Relaxed point defects in ZnInAlO4 (Cmcm)

Each is one defect in a periodic cell, named by the atoms that it adds and removes. Nearby atoms may have rearranged, and its site needn't be the most stable one. Unless it was free, the lattice is the bulk crystal's, which may come from another functional.

Mo in place of one In atom (Al12In11MoO48Zn12, charge -1), loosely relaxed in r2SCAN:
84
Lattice="8.6564 -4.3984 0 0 8.7968 6.3475 0 -8.7968 6.3475" pbc="T T T"
Mo 0.009 -0.006 0.001
O 4.414 -4.276 1.588
O 7.131 -4.258 1.56
Al 5.774 -3.092 1.577
Zn 2.916 -1.446 1.591
O 1.541 0.135 1.564
O 0.004 -2.126 3.034
O 5.767 -2.123 3.026
O 2.893 2.276 3.025
In 0.004 0 3.121
In 2.883 -4.402 3.174
In 5.782 -0.005 3.175
O 5.787 -6.683 3.314
O 2.881 -2.283 3.314
O 0.004 2.118 3.325
O 1.525 -0.131 4.748
O 7.32 -8.965 4.775
Zn 2.922 -7.361 4.758
Al 0.012 -5.754 4.78
Al 5.787 -5.709 4.759
O 1.357 -4.563 4.777
O 4.422 -4.531 4.752
O 7.14 -4.528 4.75
Zn 0.009 -2.976 4.753
Zn 5.784 -2.955 4.753
Al 2.881 -1.312 4.761
O 4.242 -0.134 4.758
O 7.311 -0.122 4.769
Zn 2.874 1.442 4.75
Al 0.005 3.083 4.772
Al 5.778 3.077 4.771
O 1.357 4.276 4.768
O 4.42 4.26 4.764
Zn 0.003 5.852 4.751
O 0.007 -6.797 6.216
O 5.769 -6.676 6.209
O 2.887 -2.278 6.21
O 0.011 2.122 6.223
O 5.788 2.108 6.218
O 2.893 6.508 6.219
In 5.784 -8.797 6.349
In 2.905 -4.397 6.349
In 0.005 -0.005 6.347
In 5.764 -0.012 6.345
In 2.892 4.387 6.345
O 5.779 -10.919 6.477
O 2.884 -6.518 6.476
O 0.002 -2.132 6.473
O 5.782 -2.13 6.486
O 2.9 2.267 6.485
O 0.01 6.786 6.481
O 4.254 -8.669 7.93
O 7.314 -8.684 7.929
Al 2.894 -7.488 7.923
Zn 0.01 -5.861 7.945
Zn 5.787 -5.849 7.943
O 1.359 -4.286 7.927
O 4.427 -4.272 7.937
O 7.144 -4.278 7.948
Al 0.009 -3.093 7.924
Al 5.791 -3.096 7.936
Zn 2.883 -1.453 7.944
O 1.53 0.121 7.944
O 4.25 0.122 7.945
O 7.315 0.155 7.916
Al 2.886 1.3 7.935
Zn 0.008 2.964 7.943
Zn 5.761 2.952 7.936
O 1.355 4.555 7.92
Al 0.006 5.743 7.917
O 0.013 -2.127 9.371
O 5.794 -2.127 9.384
O 2.888 2.274 9.38
In 2.888 -4.403 9.521
In 5.792 -0.008 9.522
In 0.011 -0.009 9.575
O 5.78 -6.684 9.667
O 2.905 -2.285 9.67
O 0.013 2.115 9.662
O 7.135 -4.55 11.133
Zn 5.771 -2.97 11.106
Al 2.9 -1.318 11.12
O 1.546 -0.149 11.137
O 4.261 -0.135 11.108

Mo in place of one In atom (Al12In11MoO48Zn12, atomic moments summing to 2.8 μB), relaxed in r2SCAN:
84
Lattice="8.6564 -4.3984 0 0 8.7968 6.3475 0 -8.7968 6.3475" pbc="T T T"
O 7.142 -4.268 1.543
O 1.514 0.132 1.545
O 4.421 -4.276 1.583
Al 5.779 -3.088 1.573
Zn 2.885 -1.448 1.582
O 0.001 -2.119 3.032
O 5.775 -2.123 3.025
O 2.881 2.277 3.026
In 2.887 -4.399 3.171
In -0.001 -0.002 3.154
In 5.771 -0.002 3.17
O 5.774 -6.679 3.31
O 2.885 -2.279 3.307
O 0 2.115 3.302
Al 8.655 -10.116 4.762
O 7.299 -8.926 4.758
Zn 2.887 -7.345 4.759
Al 5.773 -5.711 4.759
O 1.354 -4.527 4.757
O 4.414 -4.526 4.756
O 7.131 -4.527 4.751
Zn 5.773 -2.95 4.752
Zn 0 -2.949 4.757
Al 2.884 -1.313 4.757
O 1.527 -0.129 4.75
O 4.245 -0.131 4.756
O 7.301 -0.131 4.758
Zn 2.883 1.449 4.752
Al 0.001 3.08 4.753
Al 5.781 3.083 4.769
O 1.359 4.266 4.758
O 4.421 4.267 4.761
Zn 0.001 5.851 4.768
O 8.651 -11.091 6.203
O 5.766 -6.675 6.21
O 2.883 -2.275 6.21
O 0.003 2.116 6.205
O 5.773 2.109 6.211
O 2.893 6.509 6.211
In 5.771 -8.792 6.345
In 2.886 -4.391 6.343
In 0.001 -0.002 6.346
In 5.771 -0.009 6.346
In 2.886 4.391 6.345
Mo 0 8.795 6.345
O 5.764 -10.91 6.479
O 2.884 -6.51 6.48
O 8.654 -6.518 6.484
O 5.774 -2.126 6.481
O 2.892 2.274 6.481
O 0.006 6.69 6.486
O 4.237 -8.668 7.929
O 7.298 -8.667 7.932
Al 2.877 -7.484 7.922
Zn -0.001 -5.853 7.921
Zn 5.774 -5.85 7.938
O 1.356 -4.27 7.932
O 4.412 -4.27 7.934
O 7.129 -4.273 7.94
Al 0 -3.082 7.936
Al 5.773 -3.088 7.933
Zn 2.883 -1.45 7.939
O 1.527 0.127 7.939
O 4.243 0.125 7.934
O 7.303 0.126 7.932
Al 2.885 1.31 7.932
Zn 0.001 2.946 7.93
Zn 5.769 2.945 7.932
O 1.358 4.525 7.932
Al 0.002 5.715 7.927
O 0 -2.117 9.387
O 5.772 -2.122 9.383
O 2.884 2.278 9.38
In 2.887 -4.399 9.521
In 0.001 -0.001 9.535
In 5.77 -0.002 9.519
O 5.776 -6.678 9.664
O 2.882 -2.278 9.666
O 0 2.117 9.657
O 7.143 -4.533 11.145
Zn 5.772 -2.953 11.108
Al 2.878 -1.312 11.117
O 1.515 -0.132 11.147
O 4.236 -0.124 11.107

Mo in place of one In atom (Al12In11MoO48Zn12, charge +2, atomic moments summing to 0.9 μB), loosely relaxed in r2SCAN:
84
Lattice="8.6564 -4.3984 0 0 8.7968 6.3475 0 -8.7968 6.3475" pbc="T T T"
O 7.238 -4.231 1.439
O 1.434 0.158 1.441
Al 5.801 -3.094 1.548
O 4.456 -4.286 1.579
Zn 3.006 -1.5 1.599
O 8.65 -6.5 3.034
O 5.788 -2.133 2.997
O 2.857 2.263 3.008
In 2.872 -4.396 3.174
In 0.005 -0.006 3.201
In 5.779 -0.004 3.176
O 5.772 -6.694 3.332
O 2.874 -2.285 3.317
O 8.653 -2.3 3.299
Zn 3.056 -7.269 4.737
Al 0 -5.747 4.744
O 4.402 -4.534 4.747
O 7.124 -4.52 4.747
Zn 5.76 -2.947 4.735
O 1.536 -0.126 4.747
O 4.256 -0.138 4.747
Zn 2.896 1.439 4.738
Zn -0.001 5.812 4.733
O 7.297 -8.971 4.777
Al 5.777 -5.704 4.77
O 1.342 -4.56 4.773
Zn 0.001 -2.973 4.754
Al 2.889 -1.315 4.77
O 7.319 -0.127 4.764
Al 0.008 3.064 4.761
Al 5.793 3.067 4.792
O 1.36 4.273 4.762
O 4.454 4.265 4.759
O 8.645 -11.248 6.191
O 5.71 -6.679 6.215
O 2.876 -2.274 6.221
O 0.031 2.106 6.214
O 5.854 2.096 6.232
O 2.861 6.495 6.229
In 5.768 -8.783 6.345
In 2.892 -4.381 6.344
In 0.001 -0.008 6.346
In 5.765 -0.031 6.341
In 2.892 4.372 6.339
Mo 0.001 8.788 6.344
O 5.791 -10.907 6.459
O 2.805 -6.506 6.454
O 8.625 -6.521 6.468
O 5.78 -2.136 6.467
O 2.947 2.267 6.469
O 0.011 6.837 6.493
O 4.205 -8.675 7.927
O 7.298 -8.685 7.924
Al 2.864 -7.477 7.893
Al 8.649 -7.475 7.924
Zn 5.76 -5.854 7.946
Zn 0.005 -5.83 7.947
O 1.339 -4.283 7.922
O 4.401 -4.275 7.939
O 7.12 -4.287 7.938
Al 5.768 -3.098 7.917
O 1.536 0.111 7.939
O 4.256 0.124 7.939
O 7.316 0.147 7.912
Al 2.883 1.295 7.916
Zn 5.614 2.864 7.948
Zn 0.001 2.954 7.928
O 1.36 4.557 7.908
Al 0.002 5.731 7.943
Zn 2.898 -1.462 7.953
O 0.004 -2.11 9.385
O 5.781 -2.126 9.369
O 2.886 2.285 9.354
In 2.879 -4.408 9.511
In 8.653 -4.403 9.479
In 5.787 -0.014 9.513
O 0.006 2.089 9.65
O 5.801 -6.674 9.678
O 2.868 -2.277 9.691
Zn 5.652 -2.909 11.088
Al 2.856 -1.316 11.141
O 4.202 -0.125 11.107
O 7.225 -4.569 11.244
O 1.417 -0.18 11.246

Mo in place of one In atom (Al12In11MoO48Zn12, charge +3), relaxed in HSE06:
84
Lattice="8.6564 -4.3984 0 0 8.7968 6.3475 0 -8.7968 6.3475" pbc="T T T"
O 7.303 -4.208 1.358
O 1.367 0.192 1.353
Al 5.814 -3.096 1.54
O 4.468 -4.277 1.573
Zn 3.119 -1.545 1.599
O 5.797 -2.13 2.982
O 2.847 2.265 3.006
O 8.654 -6.476 3.052
In 2.864 -4.389 3.176
In 0.012 -0.007 3.234
In 5.785 0.004 3.18
O 5.761 -6.699 3.339
O 2.887 -2.287 3.32
O 8.654 -2.319 3.281
Al 8.655 -10.147 4.721
Zn 3.168 -7.208 4.746
O 4.392 -4.544 4.748
O 7.126 -4.513 4.745
Zn 5.736 -2.945 4.732
O 1.544 -0.124 4.748
O 4.271 -0.142 4.745
Zn 2.911 1.438 4.744
Zn 8.649 1.407 4.748
Al 0.01 3.052 4.749
O 7.295 -8.976 4.776
Al 5.785 -5.697 4.769
O 1.337 -4.563 4.77
Zn 0.008 -2.972 4.777
Al 2.898 -1.314 4.771
O 7.324 -0.134 4.761
Al 5.791 3.066 4.8
O 1.36 4.268 4.76
O 4.461 4.267 4.765
O 8.643 -11.295 6.144
O 5.689 -6.68 6.208
O 2.873 -2.272 6.221
O 0.045 2.1 6.203
O 5.868 2.089 6.229
O 2.865 6.492 6.224
In 5.783 -8.773 6.348
In 2.884 -4.368 6.348
In 0 -0.001 6.346
In 5.773 -0.032 6.342
In 2.875 4.372 6.342
Mo 0.001 8.795 6.345
O 5.791 -10.893 6.467
O 2.789 -6.49 6.46
O 8.61 -6.501 6.487
O 5.782 -2.128 6.468
O 2.966 2.279 6.481
O 0.012 6.893 6.546
O 4.196 -8.668 7.925
O 7.297 -8.669 7.93
Al 2.865 -7.466 7.889
Al 8.647 -7.452 7.941
Zn 0.008 -5.808 7.942
Zn 5.745 -5.839 7.945
O 1.332 -4.267 7.929
O 4.386 -4.258 7.945
O 7.111 -4.277 7.94
Al 5.758 -3.086 7.919
Zn 8.649 -1.43 7.913
O 1.532 0.114 7.945
O 4.265 0.143 7.942
O 7.32 0.162 7.921
Al 2.873 1.297 7.921
Zn 5.499 2.811 7.945
O 1.362 4.574 7.914
Zn 2.92 -1.455 7.957
Al 0.002 5.746 7.969
O 0.002 -2.082 9.409
O 5.77 -2.114 9.371
O 2.895 2.299 9.351
In 2.873 -4.404 9.51
In 8.643 -4.395 9.453
In 5.793 -0.012 9.513
O 0.003 2.074 9.639
O 5.809 -6.665 9.684
O 2.858 -2.27 9.707
Zn 5.55 -2.861 11.092
Al 2.844 -1.306 11.149
O 4.19 -0.123 11.117
O 7.287 -4.589 11.336
O 1.351 -0.196 11.334

Mo in place of one In atom (Al12In11MoO48Zn12, charge +2, atomic moments summing to 0.9 μB), loosely relaxed in HSE06:
84
Lattice="8.6564 -4.3984 0 0 8.7968 6.3475 0 -8.7968 6.3475" pbc="T T T"
O 7.252 -4.226 1.423
O 1.418 0.167 1.424
Al 5.806 -3.093 1.543
O 4.457 -4.281 1.578
Zn 3.005 -1.493 1.599
O 8.654 -6.494 3.032
O 5.793 -2.129 2.99
O 2.857 2.269 3.003
In 2.872 -4.397 3.173
In 0.005 -0.007 3.196
In 5.779 -0.004 3.175
O 5.772 -6.701 3.334
O 2.879 -2.292 3.318
O -0.001 2.091 3.304
Zn 3.048 -7.279 4.739
Al -0.001 -5.756 4.746
O 4.399 -4.543 4.747
O 7.129 -4.527 4.744
Zn 5.757 -2.954 4.732
O 1.535 -0.131 4.744
O 4.261 -0.145 4.746
Zn 2.9 1.434 4.737
Zn 8.654 1.415 4.732
O 7.296 -8.979 4.777
Al 5.779 -5.709 4.771
O 1.342 -4.57 4.772
Zn 0.003 -2.978 4.755
Al 2.89 -1.32 4.769
O 7.318 -0.132 4.763
Al 0.008 3.059 4.762
Al 5.796 3.065 4.795
O 1.361 4.268 4.764
O 4.452 4.26 4.759
O 8.646 -11.276 6.186
O 5.718 -6.686 6.214
O 2.877 -2.281 6.219
O 0.028 2.101 6.214
O 5.846 2.089 6.229
O 2.864 6.49 6.227
In 5.767 -8.785 6.344
In 2.891 -4.381 6.344
In 0.001 -0.007 6.345
In 5.767 -0.029 6.341
In 2.892 4.374 6.341
Mo 0.001 8.789 6.344
O 5.79 -10.902 6.46
O 2.812 -6.5 6.457
O 8.629 -6.514 6.471
O 5.78 -2.13 6.467
O 2.939 2.274 6.471
O 0.011 6.865 6.5
O 4.206 -8.67 7.927
O 7.296 -8.68 7.922
Al 2.861 -7.476 7.891
Al 8.649 -7.471 7.922
Zn 5.756 -5.846 7.949
O 1.34 -4.279 7.923
O 4.396 -4.266 7.94
O 7.122 -4.28 7.941
Al 5.767 -3.091 7.916
Zn 8.655 -1.436 7.929
O 1.531 0.116 7.942
O 4.26 0.132 7.939
O 7.316 0.158 7.914
Al 2.881 1.299 7.915
Zn 5.618 2.871 7.948
O 1.362 4.567 7.909
Al 0.003 5.741 7.94
Zn 0.005 -5.828 7.951
Zn 2.901 -1.457 7.954
O 0.002 -2.104 9.381
O 5.778 -2.12 9.367
O 2.885 2.29 9.352
In 2.879 -4.407 9.512
In 8.652 -4.404 9.486
In 5.786 -0.014 9.514
O 5.8 -6.679 9.683
O 2.864 -2.282 9.697
O 0.003 2.082 9.653
Zn 5.654 -2.917 11.087
Al 2.851 -1.317 11.144
O 4.201 -0.131 11.108
O 7.24 -4.578 11.261
O 1.402 -0.187 11.263

Mo in place of one In atom (Al12In11MoO48Zn12, charge +1, atomic moments summing to 1.9 μB), relaxed in HSE06:
84
Lattice="8.6564 -4.3984 0 0 8.7968 6.3475 0 -8.7968 6.3475" pbc="T T T"
O 7.187 -4.259 1.478
O 1.47 0.142 1.481
O 4.437 -4.272 1.585
Al 5.788 -3.084 1.56
Zn 2.924 -1.458 1.592
O 0.001 -2.099 3.034
O 5.79 -2.121 3.01
O 2.868 2.277 3.016
In 2.881 -4.399 3.173
In 0.001 0.001 3.175
In 5.776 -0.001 3.174
O 5.779 -6.688 3.32
O 2.882 -2.288 3.314
O 0.001 2.105 3.306
O 7.13 -4.528 4.748
Zn 5.766 -2.952 4.746
O 1.529 -0.131 4.746
Zn 2.891 1.44 4.747
Al 8.653 -10.142 4.755
O 7.296 -8.961 4.774
Zn 8.655 -7.366 4.759
Zn 2.923 -7.333 4.751
Al 5.771 -5.711 4.765
O 1.347 -4.56 4.771
O 4.405 -4.532 4.754
Al 2.887 -1.318 4.763
O 4.254 -0.14 4.751
O 7.31 -0.126 4.763
Al 0.005 3.073 4.76
Al 5.788 3.075 4.781
O 1.361 4.272 4.765
O 4.435 4.264 4.757
Zn 0.001 5.836 4.757
O 8.647 -11.212 6.195
O 5.746 -6.681 6.212
O 2.88 -2.281 6.212
O 0.013 2.109 6.21
O 5.813 2.1 6.218
O 2.872 6.499 6.219
In 5.759 -8.786 6.345
In 2.891 -4.386 6.346
In 0 -0.001 6.345
In 5.766 -0.014 6.344
In 2.898 4.385 6.344
O 5.784 -10.9 6.471
O 2.844 -6.5 6.472
O 8.644 -6.511 6.48
O 5.778 -2.119 6.478
O 2.911 2.28 6.477
O 0.009 6.811 6.495
O 4.222 -8.664 7.933
O 7.296 -8.672 7.925
Al 2.868 -7.476 7.909
Al 8.652 -7.474 7.93
Zn 0.001 -5.839 7.933
Zn 5.766 -5.841 7.943
O 1.347 -4.274 7.927
O 4.404 -4.261 7.939
O 7.128 -4.27 7.944
Al 5.771 -3.083 7.927
Zn 2.891 -1.448 7.944
O 1.527 0.128 7.942
O 4.252 0.132 7.937
O 7.31 0.159 7.919
Al 2.886 1.311 7.925
Zn 5.734 2.932 7.939
Zn 0.001 2.965 7.931
O 1.361 4.559 7.916
Al 0.005 5.741 7.935
O 8.655 -6.506 9.385
O 5.775 -2.113 9.376
O 2.878 2.287 9.37
In 2.882 -4.4 9.516
In 0 -0.004 9.514
In 5.776 -0.002 9.517
O 5.788 -6.678 9.674
O 2.866 -2.279 9.68
O 8.655 -2.302 9.656
Zn 5.736 -2.944 11.098
Al 2.869 -1.317 11.13
O 4.22 -0.128 11.105
O 7.187 -4.542 11.208
O 1.47 -0.142 11.212
Mo 0.001 -0.001 12.693

Mo in place of one In atom (Al12In11MoO48Zn12, atomic moments summing to 2.8 μB), relaxed in HSE06:
84
Lattice="8.6564 -4.3984 0 0 8.7968 6.3475 0 -8.7968 6.3475" pbc="T T T"
O 7.149 -4.263 1.533
O 1.508 0.136 1.535
O 4.424 -4.271 1.586
Al 5.782 -3.082 1.569
Zn 2.882 -1.446 1.581
O 0.001 -2.111 3.029
O 5.777 -2.118 3.021
O 2.881 2.28 3.023
In 0 -0.003 3.149
In 2.884 -4.399 3.168
In 5.771 -0.001 3.17
O 5.774 -6.684 3.312
O 2.885 -2.286 3.309
O 0.001 2.108 3.306
O 7.132 -4.531 4.749
O 1.525 -0.133 4.748
O 7.297 -8.933 4.762
Zn 2.881 -7.35 4.76
Al 0 -5.724 4.764
Al 5.772 -5.715 4.758
O 1.358 -4.533 4.76
O 4.412 -4.529 4.757
Zn 0 -2.954 4.756
Zn 5.773 -2.951 4.751
Al 2.884 -1.319 4.756
O 4.246 -0.137 4.756
O 7.3 -0.136 4.756
Zn 2.885 1.445 4.753
Al 0.002 3.076 4.754
Al 5.783 3.077 4.772
O 1.362 4.262 4.759
O 4.422 4.261 4.758
Zn 0.001 5.85 4.768
O 8.652 -11.104 6.202
O 5.768 -6.681 6.206
O 2.884 -2.282 6.207
O 0.002 2.11 6.204
O 5.773 2.101 6.211
O 2.89 6.499 6.21
In 5.766 -8.793 6.345
In 2.885 -4.394 6.347
In 0 -0.001 6.344
In 5.773 -0.006 6.344
In 2.89 4.392 6.346
O 5.767 -10.9 6.48
O 2.884 -6.501 6.48
O 8.655 -6.511 6.485
O 5.774 -2.118 6.483
O 2.889 2.28 6.484
O 0.005 6.704 6.488
O 4.235 -8.662 7.933
O 7.295 -8.663 7.931
Al 2.873 -7.478 7.918
Al 8.655 -7.477 7.935
Zn 0 -5.852 7.921
Zn 5.771 -5.846 7.938
O 1.357 -4.265 7.933
O 4.412 -4.263 7.934
O 7.132 -4.268 7.942
Al 5.774 -3.082 7.934
Zn 2.884 -1.449 7.939
O 1.524 0.13 7.941
O 4.245 0.128 7.934
O 7.3 0.133 7.93
Al 2.885 1.314 7.933
Zn 5.776 2.949 7.93
Zn 0 2.952 7.933
O 1.36 4.532 7.928
Al 0.001 5.722 7.926
O 0 -2.11 9.383
O 5.772 -2.115 9.382
O 2.884 2.284 9.378
In 2.886 -4.4 9.519
In 0.001 0.001 9.543
In 5.773 -0.002 9.521
O 5.777 -6.682 9.667
O 2.88 -2.283 9.669
O 0 2.109 9.661
Zn 5.775 -2.955 11.109
Al 2.876 -1.319 11.121
O 4.234 -0.13 11.104
O 7.148 -4.537 11.155
O 1.509 -0.138 11.157
Mo 0 -0.001 12.692

Mn in place of one Zn atom (Al12In12MnO48Zn11, charge +3, atomic moments summing to 1.9 μB), loosely relaxed in r2SCAN:
84
Lattice="8.6564 -4.3984 0 0 8.7968 6.3475 0 -8.7968 6.3475" pbc="T T T"
O 4.442 -4.267 1.583
O 7.173 -4.261 1.583
Al 5.787 -3.088 1.583
Zn 2.85 -1.477 1.586
O 1.504 0.129 1.584
O 0.029 -2.188 3.023
O 5.856 -2.097 3.022
O 2.836 2.28 3.034
In 8.655 -4.498 3.148
O 0.011 2.329 3.111
In 2.902 -4.402 3.157
In 5.656 -0.011 3.232
O 5.815 -6.694 3.307
O 2.919 -2.283 3.317
Zn 2.889 -7.348 4.746
Al 0.004 -5.635 4.744
O 4.456 -4.536 4.734
O 7.165 -4.509 4.717
Zn 5.767 -2.947 4.745
O 1.492 -0.114 4.717
O 7.281 -0.115 4.721
O 1.381 4.283 4.729
O 7.281 -8.915 4.796
Al 5.812 -5.723 4.753
O 1.38 -4.515 4.786
Zn 0 -2.951 4.76
Al 2.845 -1.329 4.778
O 4.201 -0.141 4.804
Zn 2.888 1.448 4.768
Al 5.809 3.072 4.766
Al 0.003 3.164 4.773
O 4.455 4.26 4.785
Zn 0.001 5.846 4.75
O 5.781 -6.697 6.219
O 2.801 -2.313 6.234
O 8.655 -2.268 6.153
O 5.812 2.103 6.213
O 2.917 6.515 6.201
In 5.658 -8.807 6.285
In 2.985 -4.418 6.291
In 0 0.024 6.337
O 0.019 -6.467 6.409
In 5.771 -0.017 6.36
In 2.9 4.395 6.361
In 0 8.696 6.37
O 5.859 -10.895 6.491
O 2.84 -6.517 6.48
O 8.625 -6.499 6.467
O 5.737 -2.134 6.472
O 2.895 2.281 6.48
O 0.031 6.606 6.49
Mn 8.626 -10.066 7.934
O 7.424 -8.766 7.937
O 4.242 -8.67 7.931
Al 2.877 -7.486 7.931
Zn 5.79 -5.837 7.933
O 1.215 -4.394 7.93
O 4.396 -4.281 7.932
O 7.131 -4.261 7.932
Al 5.766 -3.083 7.931
Al 0.015 -2.976 7.93
Zn 2.927 -1.421 7.932
O 1.512 0.141 7.932
O 4.242 0.128 7.932
O 7.301 0.062 7.932
Al 2.888 1.316 7.933
Zn 0.014 2.908 7.933
Zn 5.748 2.935 7.935
O 1.372 4.472 7.932
Al 0.002 5.633 7.932
O 8.627 -6.498 9.393
O 5.733 -2.133 9.392
O 2.892 2.283 9.383
In 0.001 0.024 9.526
In 5.772 -0.014 9.504
O 5.778 -6.698 9.648
In 2.986 -4.42 9.571
O 2.805 -2.313 9.632
O 8.644 -2.27 9.712
O 7.165 -4.514 11.147
Zn 5.77 -2.949 11.118
Al 2.846 -1.328 11.089
O 1.492 -0.115 11.146
O 4.202 -0.139 11.061

Mn in place of one Zn atom (Al12In12MnO48Zn11, charge -1), loosely relaxed in r2SCAN:
84
Lattice="8.6564 -4.3984 0 0 8.7968 6.3475 0 -8.7968 6.3475" pbc="T T T"
O 4.361 -4.341 1.583
O 7.126 -4.197 1.588
Al 5.621 -3.147 1.557
Mn 7.633 -1.928 1.609
Zn 2.86 -1.416 1.587
O 1.525 0.113 1.59
O 5.922 -2.078 2.926
O 0.036 -2.125 3.036
O 2.881 2.286 3.056
In 2.836 -4.419 3.196
In 0.018 0.001 3.185
In 5.735 0.078 3.172
O 5.794 -6.675 3.317
O 2.986 -2.29 3.29
O 8.63 -2.28 3.274
O 4.422 -4.494 4.728
Zn 5.826 -2.926 4.721
Al 2.911 -1.317 4.74
Al 8.645 -1.323 4.724
Al 8.638 -10.122 4.81
O 7.283 -8.925 4.775
Zn 8.633 -7.351 4.769
Zn 2.878 -7.349 4.757
Al 5.763 -5.686 4.753
O 1.337 -4.533 4.773
O 7.137 -4.529 4.76
O 1.544 -0.146 4.751
O 4.252 -0.118 4.755
O 7.287 -0.131 4.75
Zn 2.88 1.447 4.764
Zn 8.629 1.445 4.755
Al 5.762 3.113 4.769
O 1.34 4.27 4.756
O 4.416 4.3 4.791
O 5.757 -6.63 6.209
O 2.911 -2.26 6.186
O 0.024 2.109 6.187
O 5.789 2.122 6.204
O 2.954 6.507 6.232
O 8.574 -11.086 6.259
In 2.89 -4.386 6.35
In 0.01 -0.025 6.344
In 5.774 -0.009 6.349
In 2.833 4.377 6.328
In 5.74 -8.724 6.355
O 5.851 -10.873 6.531
O 2.871 -6.509 6.466
O 8.627 -6.547 6.504
O 5.794 -2.121 6.469
O 2.898 2.26 6.49
O 0.024 6.669 6.489
O 7.276 -8.687 7.945
O 4.212 -8.626 7.933
Al 2.829 -7.44 7.935
Zn 5.806 -5.81 7.933
O 4.444 -4.264 7.932
O 7.156 -4.241 7.933
O 1.51 -4.108 7.936
Al 0.031 -3.174 7.94
Al 5.781 -3.076 7.925
Zn 2.839 -1.495 7.936
Zn 8.647 -1.488 7.939
O 1.528 0.114 7.935
O 4.248 0.116 7.935
O 7.303 0.122 7.937
Al 2.89 1.289 7.934
Zn 5.76 2.909 7.935
O 1.35 4.509 7.938
Al 0.002 5.7 7.937
O 8.633 -6.542 9.371
O 5.796 -2.116 9.378
O 2.9 2.262 9.377
In 2.888 -4.388 9.52
In 0.006 -0.021 9.527
In 5.77 -0.006 9.522
O 5.762 -6.624 9.659
O 2.92 -2.26 9.685
O 0.025 2.111 9.692
O 7.13 -4.523 11.11
Zn 5.801 -2.927 11.115
Al 2.907 -1.315 11.131
O 1.541 -0.143 11.117
O 4.25 -0.117 11.116
In 0.018 -0.007 12.686

Mn in place of one Zn atom (Al12In12MnO48Zn11, atomic moments summing to 4.7 μB), relaxed in r2SCAN:
84
Lattice="8.6564 -4.3984 0 0 8.7968 6.3475 0 -8.7968 6.3475" pbc="T T T"
O 4.417 -4.27 1.585
O 7.137 -4.265 1.585
Al 5.772 -3.085 1.585
Zn 2.882 -1.445 1.585
O 1.521 0.135 1.585
O 0.003 -2.124 3.035
O 5.781 -2.116 3.032
O 2.875 2.283 3.032
In 2.89 -4.397 3.171
In 0.001 -0.016 3.186
In 5.769 0.005 3.174
O 5.772 -6.677 3.308
O 2.892 -2.277 3.308
O 0.001 2.085 3.378
Al 0.002 -5.712 4.724
O 7.301 -8.925 4.752
Zn 2.88 -7.348 4.76
Al 5.767 -5.713 4.759
O 1.359 -4.526 4.752
O 4.414 -4.524 4.758
O 7.126 -4.535 4.765
Zn 0.001 -2.951 4.761
Zn 5.781 -2.952 4.758
Al 2.892 -1.314 4.759
O 1.533 -0.135 4.765
O 4.245 -0.126 4.758
O 7.3 -0.128 4.765
Zn 2.88 1.449 4.757
Al 0.002 3.085 4.791
Al 5.767 3.083 4.758
O 1.359 4.271 4.765
O 4.414 4.273 4.76
Zn 0.001 5.846 4.753
O 0.002 -6.712 6.136
O 5.763 -6.678 6.208
O 2.89 -2.278 6.208
O 0 2.115 6.23
O 5.773 2.12 6.209
O 2.892 6.519 6.209
In 5.769 -8.792 6.343
In 2.889 -4.392 6.344
In 0.001 0.002 6.347
In 5.768 0.001 6.346
In 2.89 4.4 6.346
O 5.784 -10.912 6.485
O 2.877 -6.513 6.485
O 0 -2.114 6.48
O 5.773 -2.118 6.482
O 2.887 2.281 6.482
O 0.005 6.672 6.48
Mn 8.654 -10.291 7.931
O 4.241 -8.668 7.932
O 7.289 -8.645 7.932
Al 2.886 -7.482 7.932
Zn 5.773 -5.848 7.932
O 4.415 -4.269 7.932
O 7.127 -4.274 7.932
O 1.365 -4.247 7.932
Al 0 -3.074 7.931
Al 5.773 -3.084 7.932
Zn 2.885 -1.448 7.933
O 1.531 0.126 7.932
O 4.243 0.13 7.932
O 7.297 0.134 7.932
Al 2.884 1.315 7.932
Zn 5.773 2.95 7.933
Zn 0.002 2.961 7.931
O 1.363 4.532 7.932
Al 0.002 5.711 7.931
O 8.655 -6.513 9.382
O 5.772 -2.118 9.383
O 2.886 2.281 9.382
In 2.889 -4.394 9.519
In 0.001 0.002 9.516
In 5.769 0.001 9.519
O 0.001 2.115 9.632
O 5.762 -6.677 9.657
O 2.891 -2.279 9.657
O 7.127 -4.534 11.099
Zn 5.781 -2.952 11.107
Al 2.892 -1.314 11.106
O 1.533 -0.135 11.1
O 4.245 -0.126 11.107
In 0.001 -0.016 12.679
